Relaxed surfaces of InP2N3O2 (Cm)

Miller indices refer to the conventional cell with roughly a = 4.9 Å, b = 8.5 Å, c = 5.0 Å, beta = 112.3°. A slab's termination, or an adsorbate's site, needn't be the most stable one. Unless it was free, the lattice is the bulk crystal's, which may come from another functional.

A (001) slab (6 In, 18 N, 12 O and 12 P atoms), relaxed in r2SCAN with the first 18 atoms held:
48
Lattice="4.9308 0 0 0 8.5123 0 0 0 28.7439" pbc="T T F"
In 2.097 0 11.971
In 4.562 4.256 11.971
O 1.931 1.387 13.539
O 4.397 2.869 13.539
O 4.397 5.643 13.539
O 1.931 7.125 13.539
P 1.883 1.413 15.052
P 4.348 2.843 15.052
P 4.348 5.669 15.052
P 1.883 7.099 15.052
N 0.358 1.627 15.621
N 2.823 2.629 15.621
N 2.823 5.883 15.621
N 0.358 6.885 15.621
N 2.42 0 15.718
N 4.885 4.256 15.718
In 4.328 0 16.773
In 1.863 4.256 16.773
In 1.367 0 8.373
O 2.076 2.309 8.646
O 2.076 6.203 8.646
O 4.588 1.3 8.755
O 4.588 7.212 8.755
P 2.121 2.763 10.096
P 2.121 5.749 10.096
P 4.581 1.445 10.273
P 4.581 7.067 10.273
N 2.74 4.256 10.464
N 0.626 2.655 10.793
N 0.626 5.857 10.793
N 0.252 0 10.883
N 3.099 1.671 10.896
N 3.099 6.841 10.896
O 4.165 1.409 18.309
O 1.661 2.849 18.301
O 1.661 5.663 18.301
O 4.165 7.103 18.309
P 4.091 1.359 19.837
P 1.677 2.774 19.818
P 1.677 5.738 19.818
P 4.091 7.154 19.837
N 2.662 1.72 20.437
N 0.166 2.559 20.413
N 0.166 5.953 20.413
N 2.662 6.792 20.437
N 4.63 0 20.471
N 2.104 4.256 20.467
In 4.094 4.256 20.929

A (111) slab (8 In, 24 N, 16 O and 16 P atoms), relaxed in r2SCAN with the first 24 atoms held:
64
Lattice="7.9516 0 0 1.6436 9.699 0 0 0 24.7921" pbc="T T F"
N 1.508 0.641 10.782
O 6.348 3.086 10.842
N 2.329 5.491 10.782
O 7.17 7.936 10.842
P 7.909 0.315 11.204
P 8.731 5.164 11.204
In 2.507 2.388 11.702
In 3.329 7.238 11.702
N 0.743 3.657 11.88
N 1.565 8.507 11.88
P 7.219 2.941 12.072
P 8.04 7.79 12.072
N 7.467 1.353 12.396
N 8.288 6.202 12.396
O 4.098 3.42 12.604
O 4.92 8.269 12.604
N 6.547 3.642 13.395
N 7.368 8.491 13.395
O 2.614 1.237 13.455
O 3.435 6.087 13.455
P 4.997 3.315 13.817
P 5.818 8.165 13.817
In 6.724 0.539 14.315
In 7.546 5.389 14.315
N 8.548 9.118 6.218
O 2.997 2.453 7.182
N 8.051 9.093 7.189
O 5.803 7.23 8.148
O 1.23 0.043 8.177
N 5.402 2.498 8.22
P 3.811 2.313 8.406
O 3.353 5.932 8.35
P 4.627 6.847 8.999
In 6.279 4.136 9.119
N 3.6 0.772 9.185
In 6.9 9.244 9.256
P 3.752 9.687 9.348
N 3.186 3.342 9.637
P 3.353 4.922 9.686
N 4.068 8.101 9.837
O 7.9 5.229 9.918
O 6.981 0.409 10.007
N 4.857 5.574 10.066
N 4.963 1.804 14.499
N 5.796 6.647 14.486
P 3.48 1.05 14.686
P 4.319 5.911 14.678
N 4.587 4.348 15
N 5.418 9.189 14.997
O 1.155 6.488 15.195
O 0.296 1.565 15.358
N 2.831 1.689 16.028
N 3.661 6.601 16.023
O 7.584 4.364 16.232
O 8.373 9.071 16.195
P 2.121 6.475 16.361
P 1.307 1.457 16.496
In 4.441 3.215 17.141
P 0.835 4.084 17.087
P 1.584 8.678 17.096
In 5.259 8.291 17.176
N 2.833 9.651 17.212
N 1.841 5.243 17.412
N 1.087 2.653 17.613
